Relaxed structures from a DFT study of Zn on Ga's site at the antiphase boundary on (110) in GaAs (F-43m); after sliding sideways from the ideal structure

They can include metastable forms, forms that only their symmetry keeps from distorting, and reference structures, such as a clean host or a free molecule. Many lattices were held, and may come from another functional. Learned potentials proposed many of the starting structures, and made any amorphous part.

A periodic cell with the fault and a point defect at one site (108 As, 107 Ga and 1 Zn atoms, charge -1), relaxed in r2SCAN:
216
Lattice="0 11.3437 0 -12.0318 0 0 0 0 36.1827" pbc="T T T"
Ga -10.027 2.994 0.964
Ga -6.016 2.995 0.964
Ga -2.006 2.995 0.964
As -8.022 4.414 0.951
As -4.011 4.414 0.951
As 0 4.413 0.95
Ga -10.027 8.667 0.964
Ga -6.016 8.666 0.964
Ga -2.006 8.667 0.964
As -8.021 10.085 0.951
As -4.011 10.085 0.951
As 0 10.085 0.951
Ga -8.021 0.159 2.953
Ga -4.011 0.159 2.953
Ga 0 0.16 2.953
As -10.027 1.578 2.978
As -6.016 1.579 2.978
As -2.006 1.579 2.978
Ga -8.022 5.83 2.953
Ga -4.011 5.831 2.953
Ga 0 5.831 2.951
As -6.016 7.25 2.978
As -10.027 7.25 2.977
As -2.006 7.25 2.977
Ga -10.027 3.018 4.983
Ga -6.016 3.018 4.983
Ga -2.006 3.018 4.983
As -8.022 4.431 4.956
As -4.011 4.431 4.956
As 0 4.431 4.953
Ga -10.027 8.691 4.982
Ga -6.016 8.69 4.982
Ga -2.006 8.691 4.982
As -8.021 10.103 4.955
As -4.011 10.103 4.955
As 0 10.103 4.955
As -10.027 1.5 6.949
As -6.016 1.501 6.949
As -2.006 1.5 6.949
As -10.027 7.174 6.947
As -6.016 7.173 6.948
As -2.005 7.173 6.947
Ga -8.021 0.042 7.059
Ga -4.012 0.042 7.059
Ga 0 0.042 7.059
Ga -8.022 5.715 7.06
Ga -4.01 5.715 7.06
Ga 0 5.714 7.055
Ga 0 4.216 8.947
Ga -8.024 4.217 8.953
Ga -4.008 4.216 8.953
Ga -8.021 9.889 8.953
Ga -4.011 9.889 8.953
Ga 0 9.89 8.955
As -10.028 2.758 9.054
As -6.016 2.762 9.052
As -2.004 2.758 9.054
As -10.027 8.432 9.052
As -6.016 8.43 9.054
As -2.006 8.432 9.052
Ga -10.027 1.244 11.037
Ga -6.016 1.242 11.027
Ga -2.005 1.244 11.037
As -8.024 5.495 11.049
As -4.008 5.495 11.049
As 0 5.495 11.037
Ga -10.03 6.909 11.026
Ga -6.016 6.902 11.025
Ga -2.002 6.909 11.026
As -8.02 11.175 11.046
As -4.012 11.175 11.045
As 0 11.174 11.047
As -10.034 2.678 13.032
As -6.016 2.676 13.026
As -1.997 2.678 13.032
As -6.016 8.338 13.019
As -10.024 8.355 13.016
As -2.008 8.355 13.015
Ga -8.016 9.761 13.047
Ga -4.015 9.761 13.046
Ga -8.027 4.09 13.06
Ga -4.005 4.09 13.06
Ga 0 4.123 13.07
Ga 0 9.77 13.056
Ga -6.015 1.246 15.042
Ga -10.054 6.915 15.023
Ga -6.016 6.908 15.037
Ga -1.977 6.916 15.022
As -8.019 11.173 15.04
As -4.011 11.172 15.04
As 0.001 11.19 15.047
Ga -10.016 1.261 15.065
Ga -2.015 1.261 15.064
As -8.031 5.508 15.052
As -4 5.508 15.052
As 0 5.502 15.064
As -10.049 2.683 17.042
As -6.016 2.676 17.042
As -1.985 2.682 17.042
Ga -8.043 4.056 17.042
Ga -3.989 4.056 17.042
Zn -0.002 4.089 17.045
As -10.03 8.336 17.042
As -6.016 8.337 17.042
As -2.002 8.336 17.042
Ga -8.025 9.751 17.042
Ga -4.006 9.751 17.042
Ga 0 9.76 17.042
Ga -6.015 1.246 19.042
Ga -10.016 1.262 19.019
Ga -2.016 1.261 19.02
As -8.031 5.509 19.031
As -4.001 5.508 19.031
As 0 5.503 19.022
Ga -6.016 6.908 19.047
As -8.019 11.173 19.043
As -4.012 11.172 19.044
As 0.001 11.19 19.036
Ga -10.054 6.916 19.061
Ga -1.978 6.916 19.062
Ga -8.027 4.09 21.023
Ga -4.005 4.09 21.023
Ga 0 4.123 21.015
Ga -8.016 9.761 21.037
Ga -4.016 9.761 21.037
Ga 0 9.77 21.027
As -10.034 2.679 21.051
As -6.016 2.676 21.058
As -1.997 2.678 21.051
As -6.016 8.338 21.064
As -10.024 8.355 21.068
As -2.008 8.355 21.068
Ga -10.027 1.244 23.047
Ga -2.005 1.244 23.047
As -8.024 5.495 23.035
As -4.008 5.495 23.035
As 0 5.496 23.047
As -8.02 11.175 23.038
As -4.012 11.175 23.038
As 0 11.175 23.036
Ga -6.016 1.243 23.056
Ga -10.03 6.909 23.057
Ga -6.016 6.902 23.058
Ga -2.003 6.909 23.057
As -10.028 2.759 25.03
As -6.016 2.763 25.031
As -2.004 2.758 25.03
As -10.026 8.432 25.031
As -6.016 8.43 25.029
As -2.005 8.432 25.031
Ga -8.024 4.217 25.13
Ga -4.008 4.216 25.13
Ga 0 4.216 25.137
Ga -8.021 9.889 25.13
Ga -4.011 9.889 25.13
Ga 0 9.89 25.128
Ga -8.021 0.042 27.025
Ga -4.011 0.042 27.025
Ga 0 0.042 27.024
Ga -8.022 5.715 27.024
Ga -4.01 5.715 27.024
Ga 0 5.714 27.029
As -10.026 1.5 27.134
As -6.016 1.501 27.135
As -2.006 1.5 27.135
As -10.027 7.174 27.136
As -6.016 7.173 27.135
As -2.005 7.174 27.137
Ga -10.027 3.018 29.1
Ga -6.016 3.018 29.101
Ga -2.006 3.018 29.1
As -8.021 4.431 29.127
As -4.011 4.431 29.127
As 0 4.431 29.131
Ga -10.027 8.691 29.101
Ga -6.016 8.69 29.101
Ga -2.005 8.691 29.102
As -8.021 10.103 29.129
As -4.011 10.103 29.129
As 0 10.103 29.129
Ga -8.021 0.159 31.131
Ga -4.011 0.159 31.131
Ga 0 0.16 31.131
As -10.026 1.579 31.105
As -6.016 1.579 31.106
As -2.006 1.579 31.106
Ga -8.021 5.831 31.13
Ga -4.011 5.831 31.13
Ga 0 5.831 31.133
As -6.016 7.25 31.106
As -10.027 7.25 31.106
As -2.006 7.25 31.106
Ga -10.027 2.995 33.119
Ga -6.016 2.995 33.12
Ga -2.006 2.995 33.119
As -8.021 4.414 33.132
As -4.011 4.414 33.132
As 0 4.413 33.133
Ga -10.027 8.667 33.119
Ga -6.016 8.666 33.12
Ga -2.006 8.667 33.119
As -8.021 10.085 33.132
As -4.011 10.085 33.132
As 0 10.085 33.132
Ga -8.022 0.158 35.133
Ga -4.011 0.158 35.133
Ga 0 0.158 35.133
As -10.027 1.578 35.133
As -6.016 1.578 35.133
As -2.006 1.578 35.133
Ga -8.022 5.83 35.133
Ga -4.011 5.83 35.133
Ga 0 5.83 35.133
As -6.016 7.25 35.133
As -10.027 7.25 35.133
As -2.005 7.25 35.133
